Relaxed structures: Mo3La on amorphous HfO2

The learned potential PET-MAD made the oxide and the electrode by melting and quenching. DFT then relaxed the atoms toward forces of 0.1 eV/Å.

A periodic stack of oxide and electrode (Hf42La15Mo43O84), relaxed in r2SCAN:
184
Lattice="10.5 0 0 0 10.5 0 0 0 26.1952" pbc="T T T"
O 9.71 0.124 0.147
O 4.087 3.553 0.148
Hf 2.671 7.595 0.111
Hf 2.933 1.796 0.169
O 6.979 0.897 0.395
O 8.441 3.465 0.605
O 9.92 5.584 0.624
Hf 6.35 2.774 0.751
O 4.194 6.389 0.753
Hf 5.438 10.187 0.885
Hf 6.158 6.456 1.02
O 1.109 8.418 1.091
O 1.863 5.941 1.253
O 6.633 8.496 1.281
O 3.82 8.932 1.307
Hf 10.421 3.656 1.365
O 9.209 8.322 1.438
O 1.835 0.656 1.467
O 4.711 1.584 1.664
O 1.979 3.189 1.762
Hf 0.034 10.044 1.85
Hf 3.407 4.742 1.984
Hf 0.111 6.84 2.064
O 5.533 4.679 2.215
O 10.169 1.988 2.521
O 7.582 6.255 2.457
O 6.969 2.536 2.8
O 8.664 10.237 2.915
O 5.733 10.174 3.009
O 0.125 4.94 3.082
Hf 7.676 8.386 3.068
Hf 1.977 1.632 3.326
Hf 3.989 8.882 3.37
O 2.279 7.764 3.456
O 3.64 2.882 3.619
Hf 7.02 4.654 3.653
O 5.54 7.623 3.735
Hf 8.582 1.542 3.815
Hf 5.254 1.589 3.807
O 9.507 7.472 3.836
O 0.847 10.346 3.775
O 3.157 5.337 3.868
O 3.5 0.31 4.078
O 8.679 3.585 4.531
O 1.159 2.614 4.854
O 5.721 3.804 4.9
O 6.9 1.176 5.047
Hf 0.143 4.271 4.96
O 7.541 8.657 5.092
O 7.269 6.008 5.214
Hf 2.515 6.868 5.224
O 9.38 0.733 5.489
Hf 3.74 3.96 5.47
O 3.79 8.486 5.508
Hf 0.419 9.824 5.68
O 0.733 7.754 5.826
Hf 9.044 7.25 5.859
O 4.24 1.923 5.984
O 1.773 5.03 5.98
Hf 5.801 7.504 5.955
O 4.291 5.947 6.071
O 9.664 5.371 6.425
Hf 7.658 10.351 6.426
Hf 3.857 10.488 6.462
O 5.762 9.591 6.644
O 1.838 0.06 6.744
La 7.487 4.054 6.831
O 9.356 9.12 6.849
O 7.466 7.45 7.343
Mo 4.561 2.433 8.126
Mo 4.502 5.464 8.136
La 1.112 5.405 8.446
Mo 5.329 10.184 8.78
Mo 6.393 6.691 8.931
La 1.93 0.687 9.192
La 8.924 8.495 9.28
Mo 6.266 3.778 9.393
Mo 4.062 7.94 9.426
La 8.141 1.454 9.748
Mo 3.288 3.487 10.078
Mo 1.611 8.181 10.195
Mo 8.221 5.337 10.268
Mo 4.869 1.775 10.769
Mo 10.234 6.572 11.077
Mo 6.335 10.01 11.08
Mo 5.253 5.032 11.165
Mo 6.193 7.506 11.395
Mo 3.911 9.627 11.486
Mo 1.483 9.791 12.116
La 0.471 3.837 12.192
La 2.952 6.643 12.289
Mo 2.677 1.449 12.385
La 7.305 2.82 12.6
Mo 7.949 6.102 12.652
La 8.803 9.412 12.764
Mo 4.096 3.482 12.924
Mo 5.058 0.77 13.637
Mo 5.365 8.5 13.751
Mo 5.558 5.684 13.876
La 0.32 7.037 14.011
La 0.173 1.354 14.435
Mo 3.049 9.987 14.521
Mo 7.512 7.549 14.869
Mo 2.842 2.45 15.05
Mo 8.021 4.556 14.976
Mo 3.072 5.054 15.088
Mo 5.421 3.386 15.191
La 7.645 0.628 15.589
Mo 3.407 7.423 15.764
Mo 0.807 4.362 15.885
Mo 5.321 9.129 16.203
Mo 1.278 9.232 16.164
Mo 5.981 6.25 16.329
Mo 9.325 8.44 16.403
Mo 4.917 1.192 16.468
Mo 9.118 5.936 16.791
Mo 0.697 1.806 17.082
Mo 1.202 6.625 17.101
Mo 6.888 3.446 17.317
Mo 9.253 3.473 17.297
Mo 2.633 0.548 17.364
Mo 7.316 8.13 17.737
La 3.527 4.117 18.116
Mo 6.184 0.462 18.632
La 8.815 0.38 18.714
O 6.013 4.489 19.012
O 1.913 6.43 19.034
La 3.337 8.374 19.016
Hf 7.885 5.513 19.268
O 2.621 0.286 19.505
O 7.265 7.377 19.705
Hf 1.218 1.819 19.862
O 5.146 9.624 20.013
O 1.815 3.77 20.077
O 4.13 2.741 20.347
Hf 6.124 3.103 20.478
O 9.54 5.064 20.627
Hf 0.984 5.653 20.649
O 9.976 1.454 20.654
Hf 4.169 0.689 20.8
Hf 6.815 8.92 20.954
O 7.157 4.958 21.179
O 8.862 9.539 21.154
O 2.906 5.744 21.674
O 2.292 1.583 21.805
O 7.666 2.586 21.752
O 5.184 7.637 21.817
O 2.815 8.971 21.832
Hf 2.993 3.599 21.905
O 0.536 7.196 21.889
Hf 8.659 0.882 22.131
O 6.719 0.016 22.282
O 5.017 3.91 22.388
Hf 8.911 4.124 22.367
O 0.941 4.268 22.408
Hf 6.403 6.194 22.544
O 7.831 7.567 22.48
Hf 9.732 8.396 22.667
O 4.346 0.581 22.902
Hf 3.382 7.307 22.897
O 0.25 10.296 23.117
O 9.613 2.423 23.331
Hf 2.451 10.357 23.265
O 7.385 4.775 23.683
O 4.883 6.159 23.946
O 2.97 3.595 23.995
O 9.757 5.15 24.035
O 8.347 0.266 24.171
Hf 6.038 0.553 24.155
Hf 1.185 4.636 24.356
Hf 4.951 4.147 24.464
O 2.944 8.708 24.473
O 2.173 6.32 24.607
O 9.562 8.239 24.61
Hf 10.272 1.146 24.713
O 6.102 2.511 24.76
O 1.79 0.97 24.867
O 6.253 9.347 25.159
Hf 8.368 5.149 25.5
O 4.329 0.606 25.555
O 0.58 3.098 25.685
O 7.571 6.937 25.77
Hf 8.233 9.021 25.791
O 6.356 4.749 26.018

A periodic stack of oxide and electrode (Hf42La15Mo43O84), relaxed in r2SCAN:
184
Lattice="10.5 0 0 0 10.5 0 0 0 25.7805" pbc="T T T"
Hf 1.219 0.591 0.013
Hf 0.751 4.148 0.043
O 0.45 9.201 0.327
O 8.575 0.741 0.374
O 7.139 9.173 0.42
O 2.928 7.592 0.476
Hf 7.608 3.914 0.608
Hf 4.564 5.877 0.558
O 6.735 5.673 0.718
O 9.162 7.504 0.678
Hf 3.667 3.031 1.04
O 5.343 1.47 1.105
Hf 0.863 7.459 1.295
Hf 7.311 7.468 1.505
O 2.473 10.365 1.534
O 9.58 3.617 1.59
O 0.401 1.075 1.815
O 1.703 3.568 1.799
O 5.255 7.447 1.829
Hf 3.968 9.069 1.834
O 4.294 4.766 2.164
Hf 9.044 1.546 2.377
O 7.253 2.934 2.364
O 0.212 6.033 2.613
O 10.492 8.561 2.906
O 3.819 2.434 3.034
O 7.468 0.478 3.101
Hf 5.709 1.562 3.125
O 2.514 8.146 3.065
O 7.511 5.888 3.22
Hf 1.134 10.215 3.214
O 7.686 8.318 3.298
O 4.748 10.161 3.302
Hf 0.461 4.138 3.444
O 9.335 2.835 3.974
O 9.931 0.45 4.057
Hf 3.919 4.256 4.07
Hf 9.63 7.152 4.134
O 2.134 5.146 4.195
Hf 7.748 4.126 4.318
O 5.816 3.324 4.384
O 2.385 0.147 4.643
O 4.497 6.193 4.707
Hf 6.455 6.956 4.669
O 9.567 5.17 4.772
Hf 2.524 7.115 4.846
Hf 7.53 9.814 4.801
O 1.046 2.928 5.13
O 5.946 0.817 5.179
O 0.631 7.363 5.441
O 5.863 8.778 5.385
Hf 4.126 10.126 5.417
O 8.28 7.751 5.574
Hf 9.734 1.78 5.842
O 6.909 5.387 5.757
O 7.806 2.81 6.019
O 3.879 3.623 6.061
O 3.287 8.46 6.101
O 8.622 0.078 6.232
Hf 5.647 2.441 6.381
Hf 2.113 2.686 6.809
O 3.941 1.123 6.904
O 0.767 1.12 7.102
La 9.017 5.71 7.319
La 4.394 5.574 7.497
Mo 1.325 6.947 7.785
Mo 7.845 2.747 8.179
La 8.547 9.944 8.535
La 1.813 9.903 8.636
Mo 10.297 2.481 8.684
Mo 1.367 4.792 9.003
La 4.853 1.586 9.393
Mo 6.662 4.54 9.47
La 5.677 7.79 9.468
Mo 2.76 7.082 10.008
Mo 0.008 7.413 9.961
Mo 9.171 4.813 10.202
Mo 3.844 4.876 10.374
Mo 8.238 2.258 10.641
La 1.151 2.316 10.991
Mo 8.25 7.61 11.154
Mo 10.025 10.026 11.232
Mo 7.064 10.429 11.332
Mo 4.291 9.686 11.553
Mo 1.05 5.917 11.685
Mo 6.738 5.453 11.816
Mo 1.877 8.938 11.981
La 5.564 2.853 12.279
Mo 3.972 6.53 12.259
Mo 9.176 4.341 12.636
Mo 6.125 8.085 12.561
Mo 8.549 1.789 13.049
Mo 10.211 7.87 12.957
Mo 0.437 0.611 13.449
Mo 3.179 0.604 13.437
Mo 8.302 9.573 13.434
La 2.401 3.929 13.571
Mo 5.834 0.201 13.804
Mo 7.854 6.66 13.871
Mo 3.918 8.528 14.042
Mo 5.252 5.702 14.302
Mo 2.027 6.701 14.356
Mo 7.36 4.196 14.695
Mo 10.164 5.7 14.767
Mo 1.417 9.101 14.846
Mo 4.559 2.51 15.054
Mo 9.765 2.914 15.13
Mo 6.324 8.574 15.17
Mo 6.944 1.776 15.494
Mo 1.496 1.567 15.552
Mo 9.187 0.409 15.731
Mo 9.138 8.243 15.697
Mo 1.051 4.315 16.337
La 3.905 0.207 16.794
Mo 0.371 7.262 17.012
Mo 0.601 9.86 17.069
La 3.584 7.384 17.167
La 7.912 5.687 17.288
La 4.048 3.734 17.364
La 7.265 9.538 18.041
La 9.727 2.247 18.406
O 3.812 1.569 18.969
Hf 1.202 5.165 19.034
O 3.217 5.56 19.006
O 10.263 6.743 18.981
O 0.736 0.464 19.168
O 7.687 2.514 19.743
O 5.232 3.805 19.708
Hf 0.265 9.015 19.671
O 4.723 7.916 19.777
O 1.277 3.108 19.88
Hf 4.979 5.803 19.919
O 8.676 8.701 19.867
Hf 5.652 1.881 20.04
Hf 2.216 1.339 20.192
O 9.691 4.501 20.227
O 7.209 5.676 20.299
Hf 9.084 6.676 20.677
O 6.284 10.307 20.66
Hf 4.344 9.368 21.002
O 2.215 9.645 21.006
Hf 7.822 3.877 21.217
O 0.26 7.741 21.307
O 4.004 0.999 21.441
O 1.851 5.212 21.406
O 9.915 10.198 21.579
Hf 7.963 9.702 21.654
Hf 0.496 3.768 21.817
O 6.405 2.503 21.909
O 4.535 5.953 21.892
O 7.559 7.808 21.916
O 1.576 1.962 22.144
O 9.212 2.782 22.429
O 9.361 5.553 22.407
Hf 0.798 9.143 22.719
O 4.896 8.657 22.782
O 6.782 4.83 22.986
Hf 6.169 6.775 22.992
Hf 2.804 5.472 23.11
O 3.811 3.526 23.182
Hf 3.194 1.561 23.319
O 2.177 7.467 23.345
Hf 5.738 3.244 23.675
O 1.139 4.352 23.695
O 7.806 10.421 23.707
O 9.878 8.145 23.772
O 2.415 10.129 23.928
O 5.111 1.247 23.994
Hf 9.098 1.716 24.132
O 10.376 0.096 24.167
Hf 9.302 6.237 24.29
O 4.628 6.616 24.403
O 7.512 7.103 24.449
Hf 3.586 8.459 24.417
O 7.277 2.434 24.897
O 9.051 4.388 25.05
O 0.184 2.297 25.175
Hf 9.026 9.252 25.276
O 2.755 1.914 25.353
Hf 6.296 0.424 25.45
O 0.506 6.14 25.562
O 5.304 3.885 25.665
O 2.891 4.759 25.659
O 4.672 9.599 25.711

A periodic stack of oxide and electrode (Hf42La15Mo43O84), relaxed in r2SCAN:
184
Lattice="10.5 0 0 0 10.5 0 0 0 26.0626" pbc="T T T"
Hf 5.342 6.924 0.337
O 1.532 0.276 0.601
O 9.501 7.76 0.745
O 4.433 3.293 0.832
O 1.641 8.025 0.816
O 6.563 8.577 0.849
O 1.294 5.405 0.869
O 6.581 0.875 1.034
O 4.057 0.393 1.087
O 6.657 5.633 1.3
O 10.078 2.227 1.437
O 3.836 5.692 1.379
O 9.104 4.747 1.513
O 4.058 8.233 1.526
O 8.791 9.936 1.752
O 2.174 2.801 1.965
Hf 0.422 4.066 2.183
Hf 5.497 9.844 2.228
Hf 8.336 1.34 2.268
Hf 2.422 6.908 2.29
Hf 2.253 0.783 2.525
Hf 4.016 3.982 2.643
O 7.325 3.038 2.834
Hf 9.683 8.275 2.771
O 0.831 9.881 3.094
O 8.281 7.033 3.218
O 2.214 4.865 3.322
Hf 7.754 5.137 3.274
O 0.616 6.897 3.269
O 6.717 0.534 3.512
O 3.704 10.212 3.476
O 5.596 4.759 3.785
O 9.802 4.365 3.857
O 4.274 2.485 4.034
O 5.712 8.735 3.992
O 9.309 1.442 4.061
O 2.953 7.281 4.223
O 1.567 1.601 4.318
Hf 6.414 2.443 4.605
O 9.092 9.267 4.641
Hf 0.232 10.494 4.939
Hf 1.619 5.867 5.107
Hf 3.83 8.94 5.117
Hf 7.006 9.705 5.223
Hf 9.764 2.984 5.396
O 7.375 5.783 5.369
Hf 2.779 2.792 5.459
O 3.384 4.753 5.749
O 1.071 3.926 5.824
Hf 5.335 5.461 5.844
O 1.964 9.665 5.816
O 7.05 1.07 5.951
O 0.089 6.559 6.098
O 4.644 7.284 6.193
O 5.721 3.376 6.321
O 5.098 9.907 6.393
O 10.457 1.318 6.538
Hf 8.699 6.815 6.578
O 7.489 8.521 6.792
Mo 7.785 4.169 7.018
O 3.214 2.022 7.177
La 5.779 1.475 7.886
La 1.631 0.229 8.01
Mo 0.056 5.034 7.979
La 5.468 8.07 8.247
Mo 9.513 2.721 8.25
La 3.084 4.143 8.589
Mo 8.546 9.084 8.64
Mo 5.98 4.713 8.827
Mo 10.202 7.448 9.295
Mo 8.078 6.005 9.357
Mo 8.877 0.658 10.043
Mo 7.929 3.157 10.023
La 2.486 6.948 10.121
Mo 9.984 4.753 10.441
Mo 0.361 9.662 10.589
La 1.143 2.362 10.708
Mo 7.646 8.251 10.732
Mo 5.479 6.073 10.887
Mo 2.836 10.338 11.235
La 6.224 0.582 11.649
Mo 4.769 8.302 11.587
Mo 4.378 3.974 11.811
Mo 9.873 7.116 11.81
Mo 2.155 4.812 12.449
Mo 9.307 9.617 12.486
Mo 9.192 1.751 12.568
La 7.674 4.846 12.631
Mo 1.714 8.064 12.678
Mo 3.156 1.94 12.854
Mo 1.051 0.189 13.409
Mo 4.033 9.663 13.444
Mo 3.676 6.58 13.512
Mo 0.68 2.598 13.926
La 6.92 7.918 14.002
La 6.106 2.529 14.381
Mo 8.75 0.579 14.738
Mo 2.911 3.933 14.706
La 0.132 5.58 14.677
Mo 10.033 8.563 14.776
Mo 2.103 8.641 15.097
Mo 3.345 0.88 15.202
Mo 4.946 5.272 15.487
Mo 6.055 0.16 15.836
Mo 4.565 8.41 15.797
Mo 2.962 6.195 16.455
Mo 8.606 9.45 16.63
La 0.86 0.904 16.833
Mo 4.113 2.7 16.762
Mo 0.503 7.891 17.061
La 8.059 6.312 17.307
Mo 6.416 9.066 17.704
Mo 4.118 0.299 17.825
Mo 3.107 8.584 17.764
Mo 5.223 6.609 17.915
La 7.464 2.186 17.979
Mo 4.778 4.326 18.301
La 1.205 4.49 18.329
O 10.309 7.873 19.056
O 0.971 2.318 19.302
Hf 1.034 9.444 19.608
O 4.555 0.82 19.825
O 9.148 3.151 19.83
O 3.243 4.086 19.753
O 6.58 9.017 19.838
Hf 2.866 2.043 19.877
O 8.437 5.852 19.894
O 9.821 0.125 20.018
O 7.295 1.105 19.999
O 6.288 3.486 20
O 2.713 8.252 20.106
Hf 6.649 7.042 20.346
O 1.326 5.843 20.362
Hf 4.521 9.274 20.358
Hf 3.436 6.168 20.452
Hf 10.166 6.86 20.751
Hf 8.097 10.02 20.921
Hf 10.284 1.927 21.012
Hf 7.905 4.192 21.04
O 1.652 0.564 21.135
Hf 5.774 1.824 21.145
O 4.953 7.472 21.317
O 8.303 7.993 21.565
O 0.51 8.51 21.598
O 3.859 2.177 21.807
O 6.09 10.363 21.88
O 4.068 5.188 22.128
O 6.897 5.714 22.162
O 1.168 3.043 22.334
O 8.805 0.751 22.371
O 9.108 3.217 22.41
O 9.668 5.742 22.401
O 3.64 9.579 22.369
O 6.582 3.062 22.62
Hf 1.691 9.586 22.752
Hf 2.697 2.085 23.416
Hf 5.369 4.789 23.431
Hf 8.169 7.013 23.466
Hf 0.077 4.311 23.599
Hf 5.32 9.728 23.67
O 1.157 0.707 23.87
Hf 8.043 1.959 23.882
O 7.078 8.674 24.128
O 6.363 0.833 24.35
O 4.111 3.271 24.332
O 1.509 5.579 24.388
O 9.558 8.225 24.381
O 1.769 8.541 24.473
O 3.822 0.553 24.602
O 6.779 6.063 24.752
O 9.51 3.075 24.876
O 9.353 5.698 24.859
O 1.612 3.018 25.04
O 4.316 5.747 24.965
O 4.537 8.45 25.06
O 9.014 0.545 25.259
O 6.873 3.171 25.34
Hf 0.467 7.131 25.423
Hf 0.286 1.489 25.678
Hf 2.902 4.566 25.715
Hf 5.236 1.743 25.864
Hf 8.305 9.178 25.903
Hf 7.907 4.769 26.012
Hf 2.986 9.354 26.017
